Relaxed structures: P3221 CaIr2P2(0001) on F-43m BP(111)B

2 cells of CaIr2P2(0001) on 8 of BP(111)B, with [2-1-10] along [10-1]; the film is strained by −2.9% and −2.9% in the plane and +2.7% along its normal. The learned potential PET-MAD placed the film on the substrate, for up to three pairs of terminations. DFT then relaxed up to 6 Å on each side of the interface, with the rest of the substrate held and the rest of the film rigid, and the same atoms of each slab alone.

The strained slab of P3221 CaIr2P2(0001) alone (24 Ca, 48 Ir and 48 P atoms), relaxed in r2SCAN+rVV10:
120
Lattice="6.4021 0 0 0 11.0887 0 0 0 43.2" pbc="T T F"
Ir 4.318 2.137 7.481
P 2.835 3.667 7.996
P 6.334 8.892 8.038
Ca 3.383 10.208 8.305
Ca 6.299 4.515 8.39
Ir 1.88 1.716 8.508
Ir 5.017 7.226 8.55
P 2.711 7.46 8.579
P 6.033 1.645 8.656
Ir 2.871 5.335 9.48
Ir 6.292 10.621 9.54
P 1.733 0.467 10.432
P 4.811 5.959 10.451
Ca 3.852 2.441 10.719
Ir 0.409 2.322 10.796
Ca 0.659 7.809 10.806
Ir 3.59 7.896 10.79
P 1.638 4.278 11.032
P 4.917 9.787 11.047
Ir 6.114 5.022 11.979
Ir 3.011 10.603 11.965
P 5.864 2.964 12.852
P 2.671 8.547 12.85
Ca 0.033 0.196 13.16
Ir 1.736 3.136 13.166
Ca 3.234 5.741 13.16
Ir 4.937 8.68 13.166
P 2.746 1.095 13.489
P 5.947 6.639 13.489
Ir 4.374 2.4 14.372
Ir 1.173 7.944 14.372
P 2.712 3.705 15.247
P 5.913 9.249 15.247
Ir 1.738 1.64 15.572
Ca 0.041 4.597 15.573
Ir 4.939 7.184 15.572
Ca 3.242 10.141 15.573
P 5.847 1.812 15.904
P 2.646 7.356 15.904
Ir 2.973 5.287 16.782
Ir 6.174 10.832 16.782
P 1.732 0.493 17.645
P 4.933 6.037 17.645
Ir 0.434 2.392 17.981
Ca 3.844 2.395 17.988
Ca 0.642 7.939 17.988
Ir 3.635 7.936 17.981
P 1.731 4.269 18.315
P 4.932 9.813 18.315
Ir 6.168 5.052 19.19
Ir 2.966 10.597 19.19
P 5.867 2.988 20.074
P 2.666 8.532 20.074
Ca 0.033 0.196 20.39
Ir 1.736 3.136 20.396
Ca 3.234 5.741 20.39
Ir 4.937 8.68 20.396
P 2.746 1.095 20.719
P 5.947 6.639 20.719
Ir 4.374 2.4 21.602
Ir 1.173 7.944 21.602
P 2.712 3.705 22.477
P 5.913 9.249 22.477
Ir 1.738 1.64 22.803
Ca 0.041 4.597 22.803
Ir 4.939 7.184 22.803
Ca 3.242 10.141 22.803
P 5.847 1.812 23.134
P 2.646 7.356 23.134
Ir 2.973 5.287 24.012
Ir 6.174 10.832 24.012
P 1.732 0.493 24.875
P 4.933 6.037 24.875
Ir 0.434 2.392 25.211
Ca 3.844 2.395 25.218
Ca 0.642 7.939 25.218
Ir 3.635 7.936 25.211
P 1.731 4.269 25.545
P 4.932 9.813 25.545
Ir 6.168 5.052 26.42
Ir 2.966 10.597 26.42
P 5.867 2.988 27.304
P 2.666 8.532 27.304
Ca 0.033 0.196 27.62
Ir 1.736 3.136 27.626
Ca 3.234 5.741 27.62
Ir 4.937 8.68 27.626
P 2.746 1.095 27.949
P 5.947 6.639 27.949
Ir 4.374 2.4 28.832
Ir 1.173 7.944 28.832
P 2.712 3.705 29.707
P 5.913 9.249 29.707
Ir 1.738 1.64 30.033
Ca 0.041 4.597 30.033
Ir 4.939 7.184 30.033
Ca 3.242 10.141 30.033
P 5.847 1.812 30.364
P 2.646 7.356 30.364
Ir 2.902 5.3 31.243
Ir 6.236 10.819 31.24
P 1.773 0.535 32.154
P 4.859 6.029 32.157
Ir 0.389 2.388 32.404
Ca 3.865 2.553 32.401
Ir 3.602 7.973 32.407
Ca 0.646 7.843 32.513
P 4.939 9.838 32.744
P 1.604 4.325 32.755
Ir 6.036 4.939 33.705
Ir 3.154 10.828 33.705
P 5.877 2.809 34.646
P 2.791 8.691 34.56
Ir 1.778 3.113 34.679
Ir 5.039 8.64 34.693
Ca 0.246 0.087 34.812
Ca 3.075 5.807 34.853
P 3.201 1.499 35.168
P 5.929 6.582 35.261
Ir 1.026 8.179 35.645

The interface (72 B, 24 Ca, 48 Ir and 120 P atoms), relaxed in r2SCAN+rVV10:
264
Lattice="6.4021 0 0 0 11.0887 0 0 0 64.8" pbc="T T F"
B 0.001 0.061 6.807
B 1.553 2.755 6.806
B 4.847 2.751 6.807
B 3.202 5.605 6.807
B 1.646 8.295 6.807
B 4.754 8.299 6.806
P 1.666 0.895 6.985
P 4.736 0.891 6.986
P 3.201 3.703 7.037
P 6.401 3.779 6.983
P 1.534 6.435 6.986
P 4.867 6.44 6.985
P 0 9.247 7.037
P 3.2 9.323 6.983
B 1.612 0.921 9.026
B 4.798 0.921 9.027
B 0.004 3.706 9.024
B 1.597 6.466 9.027
B 4.813 6.466 9.026
B 3.205 9.25 9.024
B 3.204 3.699 9.078
B 0.003 9.243 9.078
P 0.004 1.849 9.67
P 3.204 1.844 9.686
P 1.598 4.625 9.686
P 4.81 4.624 9.685
P 0.003 7.388 9.686
P 3.205 7.394 9.67
P 1.609 10.169 9.685
P 4.799 10.17 9.686
B 0 1.848 11.643
B 3.201 1.848 11.643
B 1.601 4.62 11.643
B 4.802 4.62 11.643
B 0 7.393 11.643
B 3.201 7.393 11.643
B 1.601 10.165 11.643
B 4.802 10.165 11.643
P 0 0 12.297
P 3.201 0 12.297
P 1.601 2.772 12.297
P 4.802 2.772 12.297
P 0 5.544 12.297
P 3.201 5.544 12.297
P 1.601 8.316 12.297
P 4.802 8.316 12.297
B 0 0 14.257
B 3.201 0 14.257
B 1.601 2.772 14.257
B 4.802 2.772 14.257
B 0 5.544 14.257
B 3.201 5.544 14.257
B 1.601 8.316 14.257
B 4.802 8.316 14.257
P 1.601 0.924 14.91
P 4.802 0.924 14.91
P 0 3.696 14.91
P 3.201 3.696 14.91
P 1.601 6.468 14.91
P 4.802 6.468 14.91
P 0 9.241 14.91
P 3.201 9.241 14.91
B 1.601 0.924 16.871
B 4.802 0.924 16.871
B 0 3.696 16.871
B 3.201 3.696 16.871
B 1.601 6.468 16.871
B 4.802 6.468 16.871
B 0 9.241 16.871
B 3.201 9.241 16.871
P 0 1.848 17.524
P 3.201 1.848 17.524
P 1.601 4.62 17.524
P 4.802 4.62 17.524
P 0 7.393 17.524
P 3.201 7.393 17.524
P 1.601 10.165 17.524
P 4.802 10.165 17.524
B 0 1.848 19.484
B 3.201 1.848 19.484
B 1.601 4.62 19.484
B 4.802 4.62 19.484
B 0 7.393 19.484
B 3.201 7.393 19.484
B 1.601 10.165 19.484
B 4.802 10.165 19.484
P 0 0 20.138
P 3.201 0 20.138
P 1.601 2.772 20.138
P 4.802 2.772 20.138
P 0 5.544 20.138
P 3.201 5.544 20.138
P 1.601 8.316 20.138
P 4.802 8.316 20.138
B 0 0 22.098
B 3.201 0 22.098
B 1.601 2.772 22.098
B 4.802 2.772 22.098
B 0 5.544 22.098
B 3.201 5.544 22.098
B 1.601 8.316 22.098
B 4.802 8.316 22.098
P 1.601 0.924 22.751
P 4.802 0.924 22.751
P 0 3.696 22.751
P 3.201 3.696 22.751
P 1.601 6.468 22.751
P 4.802 6.468 22.751
P 0 9.241 22.751
P 3.201 9.241 22.751
B 1.6 0.924 24.717
B 4.806 0.922 24.718
B 3.184 3.7 24.712
B 6.385 3.69 24.702
B 1.596 6.48 24.699
B 4.798 6.47 24.694
B 0.011 9.249 24.72
B 3.206 9.24 24.738
P 1.566 4.64 25.334
P 4.789 4.623 25.339
P 6.396 7.397 25.346
P 3.204 1.842 25.368
P 6.4 1.842 25.388
P 3.205 7.38 25.38
P 1.61 10.181 25.407
P 4.817 10.166 25.384
B 3.216 1.867 27.334
B 4.768 4.617 27.275
B 1.532 4.66 27.271
B 0.006 7.4 27.285
B 6.378 1.836 27.374
B 3.186 7.362 27.356
B 1.608 10.153 27.407
B 4.843 10.166 27.364
P 1.578 2.83 27.888
P 4.789 2.81 28.025
P 3.15 5.483 27.964
P 6.322 5.578 27.977
P 1.6 8.289 28.011
P 4.81 8.298 27.972
P 3.25 11.082 27.99
P 0.017 0.005 28.127
B 2.042 2.986 29.709
B 4.929 8.017 29.891
Ir 3.134 4.797 30.218
Ir 5.628 6.028 30.229
P 3.81 11.083 30.227
Ir 6.286 0.073 30.521
P 1.855 1.266 30.572
Ca 1.403 8.563 30.744
Ca 4.984 2.691 30.914
P 1.122 5.49 31.218
P 3.816 6.984 31.221
Ir 4.487 9.286 31.586
Ir 1.516 3.233 31.812
P 3.248 4.418 32.748
P 6.371 9.95 32.708
Ir 2.25 6.513 33.076
Ir 5.289 0.698 33.223
Ca 2.33 0.628 33.274
P 0.148 2.613 33.436
Ca 5.553 6.405 33.356
P 3.356 8.514 33.472
Ir 4.624 3.525 34.282
Ir 1.315 9.041 34.284
P 4.329 1.474 35.221
P 1.158 6.974 35.198
Ir 0.209 1.594 35.543
Ca 1.707 4.199 35.537
Ir 3.41 7.139 35.543
Ca 4.908 9.743 35.537
P 4.42 5.097 35.866
P 1.219 10.641 35.866
Ir 2.847 0.858 36.749
Ir 6.048 6.402 36.749
P 1.185 2.163 37.624
P 4.386 7.707 37.624
Ir 0.211 0.098 37.95
Ir 3.412 5.642 37.95
Ca 4.916 3.055 37.95
Ca 1.715 8.599 37.95
P 4.319 0.27 38.281
P 1.118 5.814 38.281
Ir 1.446 3.745 39.159
Ir 4.647 9.29 39.159
P 3.406 4.495 40.023
P 0.205 10.04 40.023
Ca 2.316 0.853 40.365
Ir 5.309 0.85 40.358
Ir 2.108 6.394 40.358
Ca 5.518 6.397 40.365
P 0.203 2.727 40.692
P 3.405 8.271 40.692
Ir 4.64 3.51 41.567
Ir 1.439 9.055 41.567
P 4.339 1.446 42.451
P 1.138 6.99 42.451
Ir 0.209 1.594 42.773
Ca 1.707 4.199 42.767
Ir 3.41 7.139 42.773
Ca 4.908 9.743 42.767
P 4.42 5.097 43.096
P 1.219 10.641 43.096
Ir 2.847 0.858 43.979
Ir 6.048 6.402 43.979
P 1.185 2.163 44.854
P 4.386 7.707 44.854
Ir 0.211 0.098 45.18
Ca 4.916 3.055 45.18
Ir 3.412 5.642 45.18
Ca 1.715 8.599 45.18
P 4.319 0.27 45.511
P 1.118 5.814 45.511
Ir 1.446 3.745 46.389
Ir 4.647 9.29 46.389
P 3.406 4.495 47.253
P 0.205 10.04 47.253
Ca 2.316 0.853 47.596
Ir 5.309 0.85 47.588
Ir 2.108 6.394 47.588
Ca 5.518 6.397 47.596
P 0.203 2.727 47.922
P 3.405 8.271 47.922
Ir 4.64 3.51 48.797
Ir 1.439 9.055 48.797
P 4.339 1.446 49.681
P 1.138 6.99 49.681
Ir 0.209 1.594 50.003
Ca 1.707 4.199 49.997
Ir 3.41 7.139 50.003
Ca 4.908 9.743 49.997
P 4.42 5.097 50.326
P 1.219 10.641 50.326
Ir 2.847 0.858 51.209
Ir 6.048 6.402 51.209
P 1.185 2.163 52.084
P 4.386 7.707 52.084
Ir 0.211 0.098 52.41
Ca 4.916 3.055 52.41
Ir 3.412 5.642 52.41
Ca 1.715 8.599 52.41
P 4.319 0.27 52.742
P 1.118 5.814 52.742
Ir 1.507 3.733 53.618
Ir 4.576 9.302 53.62
P 3.447 4.538 54.532
P 0.131 10.032 54.534
Ir 5.276 0.887 54.784
Ir 2.063 6.39 54.781
Ca 5.539 6.555 54.779
Ca 2.321 0.756 54.891
P 0.211 2.751 55.121
P 3.278 8.327 55.132
Ir 4.828 3.741 56.083
Ir 1.308 8.941 56.082
P 4.465 1.605 56.937
P 1.148 6.812 57.023
Ir 0.311 1.554 57.071
Ir 3.452 7.115 57.056
Ca 1.921 4.089 57.189
Ca 4.749 9.809 57.231
P 4.875 5.501 57.545
P 1.201 10.584 57.638
Ir 2.7 1.093 58.022
